Relaxed structures from a DFT study of these cases:
- the reaction C4H11O3Si* + H* → Si(nBu)(OH)3 at a full inhibitor layer of butyltrihydroxysilane (bound by Si(nBu)(OH)3 + H* → SiC4H11O2* + H2O; 2.8 per nm²) on amorphous SiO2 with 4.1 OH per nm²
- the reaction C4H11O2Si* + H* → C4H10 + H2O2Si* at a full inhibitor layer of butyltrihydroxysilane (bound by Si(nBu)(OH)3 + H* → SiC4H11O2* + H2O; 2.8 per nm²) on amorphous SiO2 with 4.1 OH per nm²

They can include metastable forms and reference structures, such as a clean host or a free molecule. Learned potentials proposed many of the starting structures, and made any amorphous part.

A slab (C16H52O68Si33), relaxed in r2SCAN+rVV10 with the first 34 atoms held:
169
Lattice="12.0481 0 0 -0.1842 12.0409 0 0 0 32.5" pbc="T T F"
H 6.495 8.504 6
H 1.397 2.37 6.221
H 5.891 4.253 6.189
H 11.44 11.547 6.236
O 0.269 11.591 6.618
O 0.771 2.226 6.933
O 8.161 3.645 7.092
H 10.633 4.226 7.212
Si 6.606 3.958 7.436
Si 6.571 8.685 7.449
Si 0.771 0.764 7.654
O 7.192 10.182 7.744
H 2.94 4.14 7.884
Si 9.444 3.98 8.027
O 5.941 2.668 8.148
O 7.549 7.546 8.092
O 5.076 8.57 8.086
O 2.237 0.405 8.21
O 6.488 5.182 8.481
O 9.145 0.083 8.704
O 11.695 0.874 8.784
O 9.067 5.368 8.81
O 3.884 10.753 8.875
O 9.703 2.679 8.951
Si 7.654 6.183 8.968
Si 7.948 10.878 9.001
Si 3.326 0.06 9.347
Si 10.2 1.178 9.301
Si 4.285 9.267 9.312
O 8.806 9.659 9.647
O 2.968 8.441 9.835
O 6.863 11.426 10.101
O 5.329 9.28 10.562
O 2.308 11.819 10.685
Si 3.011 4.312 9.333
O 3.007 5.905 9.472
O 4.473 1.165 9.662
Si 5.363 2.518 9.671
O 4.377 3.747 9.986
O 1.792 3.641 10.168
O 7.335 6.461 10.522
Si 2.859 7.03 10.593
O 6.527 2.632 10.82
O 10.32 1.081 10.904
Si 9.225 9.486 11.202
O 1.424 6.803 11.324
O 10.713 10.038 11.409
O 11.729 3.243 11.561
O 4.154 7.031 11.578
Si 1.3 3.331 11.68
O 9.052 7.979 11.727
Si 7.102 11.468 11.704
Si 10.46 2.325 11.93
O 9.042 3.156 11.861
Si 4.99 8.394 11.928
Si 7.582 2.416 12.036
Si 7.7 7.102 11.954
Si 2.028 0.321 12.133
O 7.932 0.849 12.055
O 8.206 10.366 12.101
O 2.007 1.956 12.201
O 0.317 11.903 12.327
O 6.457 8.01 12.488
O 1.624 4.586 12.689
Si 11.477 10.621 12.706
O 5.86 11.263 12.712
Si 1.119 6.141 12.779
O 3.967 9.247 12.85
O 8.047 5.976 13.039
O 0.412 9.415 13.138
O 2.758 11.634 13.259
O 10.737 1.8 13.425
O 11.64 6.195 13.351
O 7.123 2.75 13.558
O 1.886 7.175 13.8
O 10.381 11.176 13.79
H 9.135 3.805 13.877
Si 3.369 10.284 13.943
Si 1.129 8.551 14.315
H 7.929 10.176 14.3
Si 5.959 11.239 14.367
Si 10.307 0.614 14.453
O 4.86 6.502 14.483
H 3.905 6.638 14.513
Si 8.475 5.781 14.59
O 9.224 4.324 14.686
O 8.767 0.938 14.797
H 0.392 3.009 14.831
O 6.207 0.707 14.904
Si 7.382 1.803 14.891
Si 11.27 6.632 14.912
O 2.267 9.539 14.882
O 7.162 10.292 14.871
O 4.564 10.677 14.936
O 9.671 6.792 15.046
O -0.114 8.093 15.241
O 1.032 2.527 15.367
O 7.215 5.955 15.545
O 11.225 0.693 15.758
O -0.074 5.58 15.918
Si 5.654 6.333 15.904
H 2.015 3.786 16.026
H 2.085 12.006 16.129
O 7.294 2.659 16.224
O 2.353 4.608 16.441
H 6.146 8.663 16.397
Si 0.404 1.486 16.501
H 9.616 3.843 16.454
H 4.144 4.831 16.68
O 5.094 5.049 16.754
O 2.022 7.084 16.823
C 5.592 7.873 16.915
H 4.542 8.197 16.913
C 1.756 0.353 17.015
Si 1.217 5.659 16.969
O 9.52 3.473 17.348
H 0.355 10.634 17.324
H 9.464 0.512 17.393
H 7.648 11.925 17.388
H 1.828 7.765 17.474
H 2.711 9.899 17.533
H 10.088 10.146 17.464
H 2.503 0.943 17.56
H 8.435 9.553 17.58
H 11.001 2.694 17.726
Si 7.97 2.991 17.687
O 11.874 2.247 17.802
H 6.304 4.458 17.889
C 1.073 11.24 17.89
C 8.627 0.256 18.048
H 10.53 5.674 18.207
C 9.28 9.923 18.167
O 7.101 4.164 18.375
H 7.153 7.506 18.372
C 6.082 7.739 18.359
C 2.191 10.336 18.394
C 0.572 5.382 18.676
H 6.299 9.855 18.671
H 0.519 11.641 18.748
C 8.136 1.51 18.78
H 0.504 4.301 18.832
H 5.588 6.892 18.849
H 11.306 7.114 18.835
H 9.617 9.11 18.815
H 0.833 8.702 18.868
H 2.94 10.939 18.919
C 11.253 6.023 18.95
C 8.893 11.164 18.961
C 5.828 9.002 19.174
H 4.752 9.212 19.168
H 7.188 1.315 19.291
C 1.667 9.249 19.325
H 1.317 5.744 19.396
H 8.849 1.782 19.57
H 2.442 8.531 19.606
H 9.745 11.509 19.559
H 8.097 10.924 19.673
H 8.614 5.938 19.861
H 1.269 9.68 20.246
C 10.715 5.693 20.337
H 10.664 4.603 20.439
H 9.384 7.392 20.505
C 9.344 6.303 20.588
H 7.405 8.726 20.633
C 6.327 8.896 20.607
H 11.428 6.038 21.095
H 5.854 8.058 21.124
H 6.117 9.803 21.178
H 8.97 6.062 21.585

A slab (C12H40O65Si32), relaxed in r2SCAN+rVV10 with the first 34 atoms held:
149
Lattice="12.0481 0 0 -0.1842 12.0409 0 0 0 32.5" pbc="T T F"
H 6.495 8.504 6
H 1.397 2.37 6.221
H 5.891 4.253 6.189
H 11.44 11.547 6.236
O 0.269 11.591 6.618
O 0.771 2.226 6.933
O 8.161 3.645 7.092
H 10.633 4.226 7.212
Si 6.606 3.958 7.436
Si 6.571 8.685 7.449
Si 0.771 0.764 7.654
O 7.192 10.182 7.744
H 2.94 4.14 7.884
Si 9.444 3.98 8.027
O 5.941 2.668 8.148
O 7.549 7.546 8.092
O 5.076 8.57 8.086
O 2.237 0.405 8.21
O 6.488 5.182 8.481
O 9.145 0.083 8.704
O 11.695 0.874 8.784
O 9.067 5.368 8.81
O 3.884 10.753 8.875
O 9.703 2.679 8.951
Si 7.654 6.183 8.968
Si 7.948 10.878 9.001
Si 3.326 0.06 9.347
Si 10.2 1.178 9.301
Si 4.285 9.267 9.312
O 8.806 9.659 9.647
O 2.968 8.441 9.835
O 6.863 11.426 10.101
O 5.329 9.28 10.562
O 2.308 11.819 10.685
Si 3.092 4.324 9.328
O 3.158 5.914 9.496
Si 5.372 2.487 9.631
O 4.471 1.153 9.662
O 4.43 3.728 10.013
O 1.863 3.657 10.136
O 7.354 6.404 10.545
O 6.686 2.557 10.552
Si 2.873 7.037 10.592
O 10.431 1.145 10.893
O 1.399 6.757 11.219
Si 9.094 9.462 11.254
O 11.792 3.372 11.465
Si 1.354 3.363 11.639
O 10.552 10.059 11.553
O 9.126 3.24 11.709
O 4.07 7.129 11.686
Si 7.099 11.579 11.714
Si 7.709 2.441 11.769
O 8.985 7.944 11.795
O 8.135 0.888 11.912
Si 10.545 2.441 11.857
Si 7.684 6.979 12.021
Si 5.012 8.433 11.975
Si 1.953 0.32 12.101
O 8.002 10.306 12.125
O 1.971 1.954 12.172
O 0.241 11.907 12.265
O 6.439 7.907 12.522
O 1.73 4.602 12.654
Si 1.124 6.126 12.689
Si 11.334 10.731 12.79
O 5.878 11.743 12.783
O 4.202 9.404 12.992
O 6.937 2.854 13.103
O 7.997 5.818 13.11
O 11.639 6.043 13.233
O 2.632 11.617 13.241
O 10.858 1.985 13.373
O 0.212 9.55 13.387
O 1.809 7.245 13.673
O 10.27 11.431 13.82
Si 3.393 10.396 13.995
Si 1.043 8.54 14.343
Si 10.259 0.9 14.418
Si 5.89 11.86 14.449
H 7.407 10.218 14.516
Si 7.471 2.412 14.571
O 4.763 6.595 14.618
O 8.757 1.425 14.685
Si 8.207 5.475 14.705
H 3.81 6.722 14.688
Si 11.306 6.306 14.826
O 2.294 9.497 14.847
H 0.649 3.165 14.878
O 4.479 11.182 14.925
O 6.273 1.355 15.024
O 7.131 10.987 15.024
O 7.937 3.89 15.134
O 9.751 5.932 15.069
O 11.842 7.836 15.185
O 1.172 2.496 15.337
O 7.209 6.391 15.557
O 0.204 5.328 15.722
O 11.082 0.963 15.799
Si 5.636 6.584 16.004
H 2.294 3.666 16.104
H 5.617 9.009 16.124
H 1.925 11.955 16.069
Si 0.395 1.568 16.458
O 2.574 4.487 16.552
O 2.139 7.018 16.592
H 4.369 4.942 16.839
Si 1.393 5.57 16.852
C 5.519 8.214 16.874
C 1.638 0.316 16.971
O 5.256 5.32 16.957
H 2.061 7.673 17.292
H 4.497 8.306 17.264
H 0.192 10.631 17.298
H 2.587 9.91 17.427
H 2.436 0.859 17.495
H 7.544 8.397 17.592
O 11.986 2.447 17.761
H 11.069 2.728 17.797
H 10.62 5.361 17.936
H 6.381 10.597 17.895
C 0.939 11.216 17.85
C 6.527 8.46 17.997
H 11.157 7.007 18.129
C 2.062 10.292 18.311
C 0.641 5.514 18.542
C 11.236 6.005 18.573
H 0.777 8.572 18.663
C 6.339 9.819 18.665
H 0.42 11.619 18.727
H 6.453 7.668 18.753
H 0.692 4.486 18.91
H 2.803 10.874 18.867
H 5.331 9.866 19.095
H 1.254 6.114 19.226
C 1.558 9.144 19.177
H 8.568 5.853 19.346
H 8.385 10.091 19.325
H 2.363 8.46 19.459
H 9.103 7.515 19.568
C 7.375 10.099 19.744
C 10.637 6.04 19.974
C 9.188 6.503 19.97
H 1.109 9.514 20.101
H 7.219 11.074 20.211
H 10.716 5.041 20.417
H 7.34 9.341 20.531
H 11.242 6.7 20.605
H 8.761 6.507 20.974

A slab (C12H42O68Si33), relaxed in r2SCAN+rVV10 with the first 34 atoms held:
155
Lattice="12.0481 0 0 -0.1842 12.0409 0 0 0 32.5" pbc="T T F"
H 6.495 8.504 6
H 1.397 2.37 6.221
H 5.891 4.253 6.189
H 11.44 11.547 6.236
O 0.269 11.591 6.618
O 0.771 2.226 6.933
O 8.161 3.645 7.092
H 10.633 4.226 7.212
Si 6.606 3.958 7.436
Si 6.571 8.685 7.449
Si 0.771 0.764 7.654
O 7.192 10.182 7.744
H 2.94 4.14 7.884
Si 9.444 3.98 8.027
O 5.941 2.668 8.148
O 7.549 7.546 8.092
O 5.076 8.57 8.086
O 2.237 0.405 8.21
O 6.488 5.182 8.481
O 9.145 0.083 8.704
O 11.695 0.874 8.784
O 9.067 5.368 8.81
O 3.884 10.753 8.875
O 9.703 2.679 8.951
Si 7.654 6.183 8.968
Si 7.948 10.878 9.001
Si 3.326 0.06 9.347
Si 10.2 1.178 9.301
Si 4.285 9.267 9.312
O 8.806 9.659 9.647
O 2.968 8.441 9.835
O 6.863 11.426 10.101
O 5.329 9.28 10.562
O 2.308 11.819 10.685
Si 3.005 4.311 9.334
O 3.007 5.903 9.489
O 4.474 1.165 9.665
Si 5.366 2.519 9.677
O 4.367 3.741 9.988
O 1.775 3.643 10.162
O 7.324 6.455 10.523
Si 2.852 7.036 10.601
O 6.513 2.65 10.845
O 10.344 1.091 10.904
Si 9.222 9.476 11.199
O 1.413 6.809 11.329
O 10.725 9.998 11.367
O 11.72 3.255 11.603
O 4.13 7.049 11.608
Si 1.288 3.34 11.676
O 9.033 7.971 11.729
Si 7.121 11.476 11.705
O 9.046 3.161 11.842
Si 4.965 8.419 11.936
O 7.964 0.858 11.996
Si 10.449 2.326 11.951
Si 7.601 2.422 12.039
Si 7.669 7.109 11.952
Si 2.018 0.337 12.119
O 8.225 10.374 12.103
O 1.993 1.968 12.206
O 0.311 11.9 12.276
O 6.436 8.032 12.482
Si 11.521 10.582 12.637
O 1.636 4.589 12.686
O 5.9 11.3 12.749
Si 1.119 6.135 12.778
O 3.927 9.337 12.776
O 0.493 9.39 13.023
O 7.967 6.002 13.079
O 2.728 11.685 13.276
O 10.747 1.75 13.439
O 11.641 6.187 13.353
O 7.152 2.666 13.584
O 1.881 7.162 13.812
O 10.464 11.086 13.773
Si 3.349 10.321 13.918
Si 1.14 8.567 14.262
Si 10.333 0.512 14.42
H 7.893 10.1 14.42
Si 5.956 11.221 14.403
H 3.647 7.024 14.585
O 4.597 7.201 14.591
O 8.761 0.709 14.682
H 0.308 2.68 14.738
Si 8.241 6.139 14.672
Si 7.47 1.688 14.869
Si 11.21 6.716 14.86
O 9.63 6.955 14.915
O 2.258 9.553 14.856
O 7.075 10.183 14.918
O 4.528 10.704 14.926
O 6.238 0.669 15.008
O 11.918 8.157 15.17
O 8.501 4.671 15.26
O 7.048 6.888 15.42
O 0.858 2.551 15.519
O 11.172 0.612 15.777
H 1.911 3.884 15.902
Si 5.494 6.931 15.923
O 11.791 5.684 15.98
H 1.916 11.813 16.017
O 7.63 2.489 16.248
O 2.259 4.738 16.234
H 4.253 5.11 16.473
O 5.169 5.428 16.535
Si 0.351 1.358 16.562
Si 8.328 3.887 16.669
H 5.105 9.178 16.725
O 1.909 7.149 16.844
C 1.76 0.244 16.943
H 10.488 4.269 16.869
Si 1.136 5.705 16.917
O 9.845 3.64 17.23
C 5.347 8.234 17.221
H 2.601 0.861 17.284
H 2.737 9.791 17.397
H 6.545 4.838 17.539
H 1.677 7.83 17.482
H 7.451 8.64 17.459
H 0.405 10.607 17.647
O 7.473 4.654 17.789
H 4.478 7.989 17.844
H 11.022 2.448 17.915
O 11.862 1.96 17.964
C 1.247 11.219 17.994
C 6.589 8.425 18.099
C 2.427 10.307 18.311
H 10.596 5.968 18.397
C 0.593 5.268 18.624
H 6.828 7.497 18.633
H 6.179 10.479 18.553
H 3.289 10.914 18.61
H 0.384 4.193 18.657
H 0.905 11.708 18.912
C 11.416 6.051 19.119
C 6.42 9.561 19.101
H 11.646 7.122 19.18
H 1.189 8.746 19.194
H 1.44 5.42 19.303
H 8.527 10.006 19.336
C 2.103 9.31 19.416
H 2.913 8.596 19.579
H 5.555 9.353 19.742
C 7.658 9.779 19.959
H 8.854 6.187 20.194
H 10.698 4.499 20.406
H 1.915 9.821 20.363
C 10.91 5.572 20.473
H 7.893 8.884 20.54
H 7.526 10.606 20.659
C 9.662 6.32 20.918
H 9.859 7.391 21.006
H 11.706 5.683 21.218
H 9.305 5.967 21.887
